Relaxed structures from a DFT study of the Σ67 (337)[1-10] symmetric tilt grain boundary in rock-salt TiC

They can include metastable forms and reference structures, such as a clean host or a free molecule. Learned potentials proposed many of the starting structures, and made any amorphous part.

One form of the boundary (44 C and 44 Ti atoms), relaxed in r2SCAN:
88
Lattice="3.0601 0 0 -1.53 12.5238 0 0 0 23.6197" pbc="T T T"
Ti 0.765 9.237 0.022
C 0.765 5.531 0.183
Ti 0.765 1.781 0.416
C -0.765 10.542 0.818
Ti -0.765 6.823 1.028
C 2.295 3.1 1.198
Ti 0.765 11.852 1.559
C 0.765 8.125 1.909
Ti 0.765 4.397 1.967
C 0.765 0.637 2.362
Ti -0.765 9.416 2.612
C 2.295 5.781 2.94
Ti 2.295 1.987 2.963
C 0.765 10.731 3.468
C 0.765 3.348 3.685
Ti 0.765 6.986 3.697
Ti -0.765 11.986 4.132
Ti 2.295 4.554 4.55
C 0.765 9.789 4.555
C 0.765 2.511 4.787
C 0.765 5.707 5.697
Ti -0.765 8.73 5.743
Ti 2.295 1.282 5.772
C 0.765 7.1 6.089
C -0.765 12.465 6.256
Ti 0.765 3.584 6.794
Ti 0.765 11.156 7.028
C 2.295 2.373 7.457
Ti 2.295 6.031 7.495
C -0.765 9.755 7.61
Ti 0.765 0.998 8.236
C 0.765 4.8 8.38
Ti 0.765 8.522 8.552
C 0.765 12.202 8.871
Ti 2.295 3.461 9.286
C -0.765 7.189 9.271
Ti -0.765 10.92 9.656
C 0.765 2.154 10.013
Ti 0.765 5.908 10.183
C 0.765 9.595 10.355
Ti 2.295 0.835 10.781
C 2.295 4.599 11.026
Ti -0.765 8.294 11.182
C -0.765 12.045 11.508
Ti 0.765 3.287 11.832
C 0.765 6.992 11.993
Ti 0.765 10.743 12.226
C 2.295 1.982 12.628
Ti 2.295 5.701 12.838
C -0.765 9.424 13.008
Ti 0.765 0.672 13.369
C 0.765 4.399 13.718
Ti 0.765 8.127 13.777
C 0.765 11.887 14.172
Ti 2.295 3.108 14.422
C -0.765 6.743 14.75
Ti -0.765 10.537 14.772
C 0.765 1.792 15.278
Ti 0.765 5.537 15.507
C 0.765 9.176 15.495
Ti 2.295 0.538 15.942
C 0.765 2.735 16.364
Ti -0.765 7.97 16.36
C 0.765 10.013 16.597
C 0.765 6.816 17.507
Ti 2.295 3.794 17.553
Ti -0.765 11.242 17.582
C 0.765 5.423 17.899
C 2.295 0.058 18.066
Ti 0.765 8.94 18.603
Ti 0.765 1.367 18.838
Ti -0.765 6.493 19.305
C -0.765 10.151 19.267
C 2.295 2.769 19.42
Ti 0.765 11.526 20.045
C 0.765 7.724 20.19
Ti 0.765 4.002 20.362
C 0.765 0.322 20.681
C 2.295 5.335 21.08
Ti -0.765 9.063 21.096
Ti 2.295 1.603 21.466
C 0.765 10.37 21.823
Ti 0.765 6.616 21.993
C 0.765 2.929 22.165
Ti -0.765 11.688 22.591
C -0.765 7.925 22.836
Ti 2.295 4.23 22.992
C 2.295 0.479 23.317

One form of the boundary (46 C and 46 Ti atoms), relaxed in r2SCAN:
92
Lattice="3.0601 0 0 -1.53 12.5238 0 0 0 24.6929" pbc="T T T"
C 0 5.391 0.165
Ti 0 1.675 0.396
C 1.53 10.501 0.705
Ti 1.53 6.742 0.977
C 1.53 2.966 1.191
Ti 0 11.79 1.481
C 0 8.074 1.756
Ti 0 4.265 1.944
C 0 0.548 2.28
Ti 1.53 9.38 2.562
C 1.53 5.605 2.758
Ti 1.53 1.839 3.05
C 0 10.668 3.407
Ti 0 6.925 3.517
C 0 3.141 3.885
Ti 1.53 11.948 4.1
Ti 1.53 4.494 4.497
C 1.53 8.322 4.473
C 1.53 0.721 4.965
C 0 5.868 5.23
Ti 0 9.54 5.223
Ti 0 1.957 5.65
Ti 1.53 7.099 6.078
C 0 12.309 6.06
C 0 5.01 6.312
C 0 8.24 7.218
Ti 1.53 3.787 7.294
Ti 1.53 11.258 7.262
C 0 9.634 7.612
C 0 2.449 7.781
Ti 0 6.103 8.309
Ti 1.53 1.148 8.562
C 1.53 4.889 8.971
Ti 1.53 8.565 9.01
C 1.53 12.274 9.14
Ti 0 3.51 9.753
C 0 7.327 9.893
Ti 0 11.053 10.093
C 1.53 2.188 10.399
Ti 1.53 5.981 10.793
C 1.53 9.726 10.798
Ti 0 0.919 11.209
C 0 4.661 11.518
Ti 0 8.449 11.692
C 0 12.121 11.913
Ti 1.53 3.335 12.302
C 1.53 7.133 12.511
Ti 1.53 10.849 12.743
C 0 2.023 13.052
Ti 0 5.781 13.324
C 0 9.558 13.537
Ti 1.53 0.734 13.828
C 1.53 4.45 14.102
Ti 1.53 8.259 14.291
C 1.53 11.976 14.627
Ti 0 3.144 14.908
C 0 6.919 15.104
Ti 0 10.685 15.396
C 1.53 1.856 15.753
Ti 1.53 5.599 15.863
C 1.53 9.383 16.231
Ti 0 0.576 16.447
C 0 4.202 16.819
Ti 0 8.03 16.843
C 0 11.802 17.311
Ti 1.53 2.984 17.57
C 1.53 6.656 17.576
Ti 1.53 10.567 17.996
C 1.53 0.215 18.406
Ti 0 5.424 18.424
C 1.53 7.513 18.658
Ti 0 1.266 19.608
C 1.53 4.284 19.564
Ti 0 8.737 19.64
C 1.53 2.89 19.958
C 1.53 10.074 20.127
Ti 1.53 6.42 20.656
Ti 0 11.376 20.908
C 0 7.635 21.318
Ti 0 3.959 21.357
C 0 0.25 21.486
Ti 1.53 9.014 22.099
C 1.53 5.197 22.239
Ti 1.53 1.47 22.439
C 0 10.335 22.746
C 0 2.798 23.144
Ti 0 6.542 23.139
Ti 1.53 11.605 23.555
C 1.53 7.863 23.864
Ti 1.53 4.075 24.038
C 1.53 0.402 24.259
Ti 0 9.189 24.649

One form of the boundary (92 C and 92 Ti atoms), relaxed in r2SCAN:
184
Lattice="6.1201 0 0 -1.53 12.5238 0 0 0 24.7844" pbc="T T T"
C 5.353 5.995 0.035
C 2.292 5.969 0.07
Ti 2.295 2.291 0.307
Ti 5.35 2.281 0.281
C 0.765 11.032 0.506
C 3.82 11.031 0.505
Ti 0.748 7.285 0.808
Ti 3.836 7.285 0.805
C 0.776 3.568 1.158
C 3.812 3.568 1.155
Ti 2.286 12.35 1.234
Ti -0.762 12.351 1.245
C -0.767 8.562 1.621
C 2.292 8.57 1.609
Ti 2.294 4.918 1.851
Ti 5.352 4.891 1.935
C 2.292 1.152 2.112
C 5.354 1.175 2.128
Ti 0.756 9.875 2.282
Ti 3.829 9.875 2.283
C 0.788 6.155 2.832
C 3.798 6.151 2.831
Ti 0.748 2.416 2.957
Ti 3.841 2.414 2.961
C -0.76 11.242 3.074
C 2.286 11.244 3.075
Ti 2.294 7.531 3.41
Ti -0.775 7.515 3.516
C 5.352 3.871 3.667
Ti 3.823 12.445 3.72
Ti 0.764 12.459 3.746
C 3.813 8.829 4.248
C 0.771 8.831 4.276
C 2.291 3.374 4.411
Ti 0.755 5.049 4.679
Ti 3.835 5.049 4.68
C 2.293 1.992 4.807
Ti -0.746 10.161 4.775
Ti 2.277 10.152 4.769
C 5.353 3.177 4.86
C 5.354 1.755 5.011
C 5.328 6.318 5.729
C 3.823 11.317 5.715
Ti 0.782 0.694 5.98
Ti 3.807 0.69 5.979
C 2.277 5.959 6.011
C 0.762 11.643 6.025
Ti 0.749 8.093 6.344
Ti 3.849 8.123 6.323
Ti 2.296 3.168 6.819
Ti 5.354 3.046 6.933
C 3.825 12.036 6.88
C -0.762 6.877 7.067
C 2.303 6.895 7.083
Ti -0.778 10.636 7.532
Ti 2.311 10.634 7.531
C 0.809 1.895 7.624
C 3.783 1.895 7.625
Ti 0.774 5.591 7.978
Ti 3.822 5.594 7.967
C 0.767 9.308 8.118
C 3.828 9.321 8.133
Ti 5.357 0.533 8.559
Ti 2.297 0.597 8.598
C 5.359 4.303 8.624
C 2.298 4.303 8.653
Ti -0.765 7.998 8.95
Ti 2.298 7.999 8.97
C -0.739 11.754 9.262
C 2.273 11.754 9.264
Ti 0.766 3.012 9.512
Ti 3.827 3.013 9.511
C 0.768 6.704 9.746
C 3.828 6.704 9.742
Ti 0.768 10.429 10.074
Ti 3.826 10.408 10.101
C 2.297 1.684 10.281
C 5.358 1.703 10.322
Ti 2.298 5.415 10.575
Ti 5.358 5.424 10.584
C -0.765 9.122 10.839
C 2.299 9.123 10.829
Ti 0.758 0.366 11.104
Ti 3.837 0.366 11.1
C 0.768 4.127 11.348
C 3.826 4.127 11.348
Ti 0.761 7.836 11.631
Ti 3.833 7.833 11.634
C 0.765 11.55 11.886
C 3.829 11.553 11.874
Ti 2.298 2.819 12.124
Ti 5.358 2.817 12.113
C -0.763 6.529 12.428
C 2.298 6.555 12.462
Ti -0.76 10.243 12.674
Ti 2.295 10.233 12.699
C 0.77 1.493 12.897
C 3.825 1.492 12.898
Ti 0.754 5.239 13.198
Ti 3.842 5.239 13.2
C 0.779 8.956 13.547
Ti 2.304 0.174 13.626
Ti 5.352 0.173 13.637
C 3.814 8.956 13.551
C 2.298 3.953 14.001
C 5.357 3.962 14.013
Ti 2.296 7.606 14.243
Ti -0.761 7.633 14.327
C -0.764 11.349 14.52
C 2.298 11.372 14.504
Ti 0.761 2.649 14.675
Ti 3.834 2.648 14.674
C 0.792 6.372 15.223
C 3.802 6.369 15.224
Ti 3.842 10.107 15.349
Ti 0.749 10.11 15.353
C 2.304 1.279 15.468
C 5.35 1.282 15.466
Ti 2.296 4.993 15.802
Ti 5.365 5.008 15.908
Ti 0.767 0.079 16.112
Ti 3.826 0.065 16.139
C -0.762 8.653 16.059
C 0.777 3.694 16.641
C 3.819 3.693 16.668
C 2.3 9.149 16.803
Ti 0.755 7.474 17.072
Ti 3.835 7.475 17.071
Ti 2.313 2.372 17.161
Ti 5.336 2.362 17.167
C 2.297 10.532 17.199
C -0.763 9.346 17.252
C -0.764 10.769 17.403
C 0.767 1.207 18.107
C -0.738 6.205 18.121
C 3.828 0.881 18.418
C 2.313 6.565 18.404
Ti 0.783 11.834 18.371
Ti 3.808 11.83 18.372
Ti 0.741 4.401 18.715
Ti 3.841 4.43 18.736
Ti 2.294 9.356 19.211
C 0.765 0.488 19.272
Ti -0.764 9.478 19.326
C 2.287 5.629 19.475
C 5.352 5.647 19.459
Ti 2.279 1.889 19.924
Ti 5.368 1.888 19.924
C 0.807 10.629 20.017
C 3.781 10.628 20.017
Ti 0.768 6.93 20.359
Ti 3.816 6.933 20.371
C 0.762 3.203 20.525
C 3.823 3.216 20.51
C -0.769 8.221 21.016
C 2.292 8.221 21.046
Ti 2.293 11.927 20.99
Ti -0.767 11.991 20.951
Ti 5.355 4.525 21.342
Ti 2.292 4.525 21.362
C 2.317 0.77 21.656
C 5.329 0.77 21.654
Ti 0.763 9.511 21.903
Ti 3.824 9.512 21.904
C 0.762 5.82 22.134
C 3.822 5.819 22.139
Ti 0.764 2.116 22.493
Ti 3.822 2.095 22.466
C -0.768 10.82 22.714
C 2.293 10.839 22.673
Ti -0.768 7.1 22.976
Ti 2.292 7.109 22.967
C 2.291 3.4 23.222
C 5.355 3.401 23.231
Ti 0.753 12.157 23.492
Ti 3.832 12.158 23.497
C 0.764 8.397 23.74
C 3.822 8.397 23.74
Ti 0.757 4.691 24.026
Ti 3.829 4.688 24.023
C 0.761 0.971 24.266
C 3.825 0.974 24.278
Ti -0.768 9.707 24.505
Ti 2.293 9.705 24.516

One form of the boundary (48 C and 48 Ti atoms), relaxed in r2SCAN:
96
Lattice="3.0601 0 0 -1.53 12.5238 0 0 0 25.8584" pbc="T T T"
Ti 0.765 11.458 0.083
C 0.765 7.725 0.373
Ti 0.765 3.985 0.703
C 0.765 0.237 0.909
Ti -0.765 9.035 1.098
C 2.295 5.282 1.48
Ti 2.295 1.545 1.696
C 0.765 10.338 1.938
Ti 0.765 6.575 2.198
C 0.765 2.838 2.564
Ti -0.765 11.662 2.711
C -0.765 7.898 3.041
Ti 2.295 4.16 3.362
C 2.295 0.442 3.626
Ti 0.765 9.23 3.639
C 0.765 5.481 4.157
Ti 0.765 1.749 4.273
C -0.765 10.495 4.575
Ti -0.765 6.764 4.748
C 2.295 3.044 5.212
Ti 0.765 11.706 5.311
Ti 0.765 4.242 6.009
C 0.765 7.826 6.185
Ti -0.765 9.367 6.258
C 2.295 2.653 6.617
C 0.765 10.565 7.208
Ti -0.765 6.561 7.429
C 0.765 11.958 7.417
Ti 0.765 1.495 7.712
C 0.765 5.241 7.979
Ti 0.765 8.83 8.541
C 2.295 0.197 8.582
Ti 2.295 3.943 8.767
C -0.765 7.62 9.166
Ti -0.765 11.353 9.431
C 0.765 2.575 9.472
Ti 0.765 6.265 9.965
C 0.765 10.066 10.164
Ti 2.295 1.283 10.361
C 2.295 4.973 10.647
Ti -0.765 8.724 11.055
C -0.765 12.459 11.16
Ti 0.765 3.679 11.433
C 0.765 7.423 11.776
Ti 0.765 11.169 12.035
C 2.295 2.375 12.207
Ti 2.295 6.108 12.541
C -0.765 9.861 12.827
Ti 0.765 1.066 13.012
C 0.765 4.799 13.302
Ti 0.765 8.539 13.632
C 0.765 12.287 13.839
Ti 2.295 3.489 14.027
C -0.765 7.242 14.409
Ti -0.765 10.979 14.626
C 0.765 2.186 14.867
Ti 0.765 5.949 15.128
C 0.765 9.686 15.493
Ti 2.295 0.861 15.64
C 2.295 4.626 15.97
Ti -0.765 8.364 16.291
Ti 0.765 3.294 16.568
C -0.765 12.082 16.556
C 0.765 7.043 17.086
Ti 0.765 10.775 17.203
C 2.295 2.028 17.505
Ti 2.295 5.76 17.678
C -0.765 9.479 18.142
Ti 0.765 0.817 18.24
Ti 0.765 8.282 18.938
C 0.765 4.698 19.114
Ti 2.295 3.157 19.188
C -0.765 9.871 19.546
C 0.765 1.958 20.137
C 0.765 0.566 20.346
Ti 2.295 5.963 20.358
Ti 0.765 11.028 20.642
C 0.765 7.283 20.908
Ti 0.765 3.694 21.471
C -0.765 12.327 21.511
Ti -0.765 8.581 21.696
C 2.295 4.904 22.095
Ti 2.295 1.171 22.36
C 0.765 9.949 22.401
Ti 0.765 6.258 22.894
C 0.765 2.457 23.094
Ti -0.765 11.241 23.29
C -0.765 7.551 23.576
Ti 2.295 3.8 23.984
C 2.295 0.065 24.09
Ti 0.765 8.845 24.362
C 0.765 5.101 24.705
Ti 0.765 1.355 24.965
C -0.765 10.149 25.136
Ti -0.765 6.416 25.471
C 2.295 2.663 25.756

One form of the boundary (92 C and 92 Ti atoms), relaxed in r2SCAN:
184
Lattice="6.1201 0 0 1.53 12.5238 0 0 0 24.5466" pbc="T T T"
Ti 3.824 10.368 0.174
Ti 6.885 10.369 0.175
C 3.825 6.692 0.412
C 6.884 6.693 0.414
Ti 0.766 2.944 0.76
Ti 3.823 2.943 0.754
C 2.295 11.686 1.013
C 5.354 11.679 0.994
Ti 2.295 7.976 1.243
Ti 5.354 7.973 1.232
C 2.294 4.257 1.527
C 5.355 4.257 1.525
Ti 2.284 0.503 1.778
Ti 5.365 0.504 1.779
C 3.82 9.265 2.055
C 6.89 9.265 2.057
Ti 3.825 5.547 2.287
Ti 0.764 5.551 2.283
C 0.764 1.825 2.576
C 3.825 1.818 2.596
Ti 2.294 10.577 2.796
Ti 5.355 10.573 2.774
C 2.294 6.84 3.121
C 5.354 6.838 3.107
Ti 5.361 3.146 3.36
Ti 2.289 3.15 3.359
C 3.849 11.925 3.61
C 6.861 11.924 3.61
Ti 3.832 8.107 3.9
Ti 6.876 8.107 3.898
C 0.766 4.401 4.201
C 3.822 4.41 4.201
Ti 3.824 0.764 4.294
Ti 0.765 0.727 4.352
C 5.354 9.414 4.798
C 2.294 9.497 4.849
Ti 2.294 5.661 4.884
Ti 5.354 5.657 4.876
C 2.311 2.071 5.288
C 5.339 2.068 5.285
Ti 3.899 10.864 5.317
Ti 6.811 10.865 5.317
C 3.849 6.92 5.723
C 6.857 6.922 5.724
Ti 3.829 3.291 6.042
Ti 0.761 3.308 6.055
C 2.295 12.251 6.131
C 2.294 9.783 6.316
Ti 5.351 8.045 6.476
Ti 2.294 7.822 6.704
C 5.355 11.818 6.717
Ti 2.322 0.906 6.926
Ti 5.327 0.904 6.927
C 0.77 6.076 6.913
C 3.831 6.119 6.948
C 2.296 11.131 6.973
C 0.765 2.024 8.013
C 3.827 2.059 8.028
Ti 3.809 9.997 8.018
Ti 6.9 9.998 8.021
Ti 2.298 5.024 8.086
Ti 5.354 5.004 8.083
C 0.761 3.404 8.448
C 3.827 3.429 8.476
C 5.357 8.728 8.511
C 2.294 8.683 8.671
Ti 2.295 12.328 9.012
Ti 5.355 12.348 8.995
Ti 3.825 7.395 9.355
Ti 6.888 7.396 9.363
C 3.825 11.131 9.678
C 6.886 11.129 9.682
Ti 2.293 2.28 9.776
Ti 5.357 2.283 9.783
C 2.295 6.002 9.948
C 5.357 6.002 9.939
Ti 2.295 9.745 10.497
Ti 5.356 9.766 10.482
C 0.765 1.025 10.64
C 3.826 1.032 10.63
Ti 0.767 4.76 10.869
Ti 3.824 4.756 10.862
C 3.833 8.439 11.174
C 6.878 8.439 11.175
Ti 3.823 12.226 11.518
Ti 6.887 12.227 11.514
C 2.295 3.439 11.588
C 5.356 3.438 11.584
Ti 2.298 7.154 11.972
Ti 5.354 7.159 11.965
C 2.298 10.91 12.263
C 5.353 10.907 12.255
Ti 0.765 2.155 12.449
Ti 3.826 2.155 12.447
C 0.766 5.831 12.687
C 3.825 5.832 12.686
Ti 3.827 9.581 13.028
Ti 6.884 9.58 13.034
C 2.296 0.845 13.267
C 5.355 0.838 13.286
Ti 5.355 4.548 13.517
Ti 2.296 4.551 13.506
C 2.295 8.267 13.798
C 5.356 8.267 13.8
Ti 2.285 12.02 14.053
Ti 5.366 12.02 14.051
C 0.76 3.259 14.331
C 3.831 3.259 14.328
Ti 3.826 6.977 14.561
Ti 6.886 6.973 14.557
C 6.886 10.698 14.849
C 3.826 10.706 14.869
Ti 2.295 1.951 15.047
Ti 5.356 1.947 15.07
C 2.296 5.686 15.38
C 5.356 5.684 15.395
Ti 2.289 9.377 15.633
Ti 5.361 9.373 15.632
C 0.789 0.6 15.883
C 3.801 0.598 15.883
Ti 0.774 4.416 16.171
Ti 3.818 4.416 16.173
C 3.828 8.114 16.475
C 6.884 8.122 16.474
Ti 3.826 11.76 16.567
Ti 6.885 11.797 16.626
C 5.356 3.027 17.122
C 2.296 3.11 17.072
Ti 2.296 6.867 17.15
Ti 5.356 6.862 17.158
Ti 0.839 1.659 17.59
Ti 3.751 1.66 17.59
C 2.312 10.456 17.559
C 5.339 10.453 17.562
C 0.793 5.602 17.997
C 3.801 5.603 17.997
Ti 3.821 9.233 18.315
Ti 6.889 9.216 18.328
C 5.356 0.273 18.404
C 5.356 2.741 18.589
Ti 2.299 4.479 18.75
C 2.295 0.706 18.99
Ti 5.356 4.702 18.978
C 5.354 1.393 19.247
C 3.819 6.404 19.222
C 6.88 6.448 19.187
Ti 2.323 11.619 19.201
Ti 5.328 11.618 19.199
Ti 0.75 2.526 20.294
Ti 3.842 2.527 20.291
C 3.824 10.465 20.301
C 6.885 10.5 20.286
Ti 2.296 7.519 20.356
Ti 5.353 7.5 20.359
C 3.824 9.095 20.749
C 6.889 9.12 20.721
C 2.293 3.796 20.785
C 5.356 3.841 20.945
Ti 2.295 0.176 21.268
Ti 5.355 0.196 21.286
Ti 0.763 5.128 21.636
Ti 3.825 5.129 21.628
C 0.764 1.394 21.955
C 3.825 1.393 21.952
Ti 5.357 10.243 22.049
Ti 2.293 10.241 22.056
C 2.293 6.522 22.213
C 5.356 6.522 22.221
Ti 2.294 2.758 22.756
Ti 5.355 2.779 22.77
C 3.825 11.492 22.904
C 6.885 11.499 22.913
Ti 3.826 7.768 23.136
Ti 6.883 7.764 23.142
C 0.772 4.085 23.448
C 3.817 4.085 23.448
Ti 0.763 0.297 23.788
Ti 3.827 0.298 23.791
C 2.294 9.086 23.857
C 5.355 9.085 23.861
Ti 2.296 5.365 24.238
Ti 5.352 5.37 24.245
C 2.297 1.616 24.528
C 5.352 1.613 24.537

The cleaved cell (44 C and 44 Ti atoms, net moment 3.7 μB), relaxed in r2SCAN:
88
Lattice="3.0601 0 0 -1.53 12.5238 0 0 0 36.6197" pbc="T T F"
Ti 2.295 1.05 6.394
C -0.765 12.393 6.961
Ti 0.765 3.549 7.393
Ti 0.765 11.109 7.929
C 2.295 2.329 8.007
Ti 2.295 6.024 8.471
C -0.765 9.814 8.563
Ti 0.765 1.003 8.941
C 0.765 4.78 9.048
Ti 0.765 8.6 9.444
C 0.765 12.24 9.656
Ti 2.295 3.431 9.979
C -0.765 7.191 10.092
Ti -0.765 10.962 10.496
C 0.765 2.159 10.712
Ti 0.765 5.891 11.012
C 0.765 9.626 11.214
Ti 2.295 0.859 11.542
C 2.295 4.582 11.766
Ti -0.765 8.317 12.031
C -0.765 12.078 12.302
Ti 0.765 3.289 12.571
C 0.765 6.991 12.789
Ti 0.765 10.776 13.052
C 2.295 1.997 13.385
Ti 2.295 5.695 13.624
C -0.765 9.439 13.822
Ti 0.765 0.698 14.15
C 0.765 4.403 14.481
Ti 0.765 8.13 14.585
C 0.765 11.91 14.968
Ti 2.295 3.123 15.18
C -0.765 6.742 15.537
Ti -0.765 10.557 15.579
C 0.765 1.818 16.052
Ti 0.765 5.534 16.289
C 0.765 9.185 16.297
Ti 2.295 0.57 16.728
C 0.765 2.759 17.137
Ti -0.765 7.968 17.15
C 0.765 10.034 17.386
Ti 2.295 3.808 18.34
C 0.765 6.822 18.295
Ti -0.765 11.263 18.371
C 0.765 5.43 18.692
C 2.295 0.079 18.85
Ti 0.765 8.954 19.39
Ti 0.765 1.386 19.632
Ti -0.765 6.504 20.094
C -0.765 10.17 20.051
C 2.295 2.786 20.205
Ti 0.765 11.543 20.83
C 0.765 7.739 20.979
Ti 0.765 4.024 21.145
C 0.765 0.344 21.465
C 2.295 5.349 21.872
Ti -0.765 9.077 21.879
Ti 2.295 1.627 22.255
C 0.765 10.389 22.602
Ti 0.765 6.626 22.775
C 0.765 2.95 22.957
Ti -0.765 11.714 23.364
C -0.765 7.938 23.62
Ti 2.295 4.235 23.765
C 2.295 0.503 24.096
Ti 0.765 9.265 24.427
C 0.765 5.52 24.624
Ti 0.765 1.819 24.835
C -0.765 10.578 25.213
Ti -0.765 6.847 25.402
C 2.295 3.123 25.66
Ti 0.765 11.888 25.923
C 0.765 8.157 26.273
Ti 0.765 4.427 26.354
C 0.765 0.687 26.695
Ti -0.765 9.48 27.038
C 2.295 5.664 27.343
Ti 2.295 1.998 27.395
C 0.765 10.896 27.922
Ti 0.765 6.967 27.973
Ti -0.765 12.249 28.47
C 0.765 3.019 28.79
C 0.765 9.791 28.833
C 0.765 1.7 29.063
Ti 2.295 4.591 29.093
Ti -0.765 8.658 29.802
C 0.765 5.879 30
C 0.765 7.157 30.226

The cleaved cell (44 C and 44 Ti atoms, net moment 3.5 μB), relaxed in r2SCAN:
88
Lattice="3.0601 0 0 -1.53 12.5238 0 0 0 36.6197" pbc="T T F"
C 0.765 3.809 6.558
C 0.765 2.546 6.815
Ti 2.295 5.282 7.022
Ti 2.295 1.213 7.794
C 0.765 6.38 8.016
Ti -0.765 8.554 8.333
C -0.765 12.448 8.42
Ti 0.765 3.626 8.855
C 0.765 7.38 9.041
Ti 0.765 11.2 9.289
C 2.295 2.345 9.501
Ti 2.295 6.035 9.871
C -0.765 9.781 9.907
Ti 0.765 1.031 10.381
C 0.765 4.751 10.6
Ti 0.765 8.47 10.871
C 0.765 12.224 11.075
Ti 2.295 3.448 11.433
C -0.765 7.172 11.641
Ti -0.765 10.928 11.911
C 0.765 2.134 12.185
Ti 0.765 5.863 12.475
C 0.765 9.62 12.651
Ti 2.295 0.843 12.985
C 2.295 4.562 13.258
Ti -0.765 8.292 13.467
C -0.765 12.05 13.74
Ti 0.765 3.263 14.041
C 0.765 6.971 14.271
Ti 0.765 10.753 14.483
C 2.295 1.972 14.845
Ti 2.295 5.675 15.092
C -0.765 9.423 15.274
Ti 0.765 0.668 15.601
C 0.765 4.379 15.956
Ti 0.765 8.118 16.038
C 0.765 11.889 16.417
Ti 2.295 3.095 16.649
C -0.765 6.725 17.004
Ti -0.765 10.538 17.03
C 0.765 1.792 17.517
Ti 0.765 5.513 17.755
C 0.765 9.17 17.754
Ti 2.295 0.543 18.187
C 0.765 2.737 18.599
Ti -0.765 7.951 18.611
C 0.765 10.023 18.842
Ti 2.295 3.783 19.81
C 0.765 6.799 19.753
Ti -0.765 11.251 19.829
C 0.765 5.407 20.15
C 2.295 0.068 20.311
Ti 0.765 8.937 20.844
Ti 0.765 1.37 21.109
Ti -0.765 6.478 21.549
C -0.765 10.153 21.502
C 2.295 2.762 21.684
Ti 0.765 11.531 22.284
C 0.765 7.71 22.427
Ti 0.765 3.99 22.628
C 0.765 0.326 22.937
C 2.295 5.311 23.347
Ti -0.765 9.058 23.316
Ti 2.295 1.609 23.74
C 0.765 10.375 24.048
Ti 0.765 6.59 24.209
C 0.765 2.92 24.469
Ti -0.765 11.703 24.798
C -0.765 7.906 25.044
Ti 2.295 4.206 25.258
C 2.295 0.486 25.594
Ti 0.765 9.233 25.827
C 0.765 5.484 26.1
Ti 0.765 1.811 26.338
C -0.765 10.566 26.671
Ti -0.765 6.814 26.812
C 2.295 3.094 27.259
Ti 0.765 11.884 27.313
C 0.765 8.105 27.629
Ti 0.765 4.471 27.892
C 0.765 0.619 28.316
Ti -0.765 9.379 28.367
C 2.295 5.766 28.826
Ti 2.295 1.858 28.883
Ti 0.765 7.024 29.377
C 0.765 10.332 29.838
Ti -0.765 11.864 29.976
C 0.765 9.009 30.062
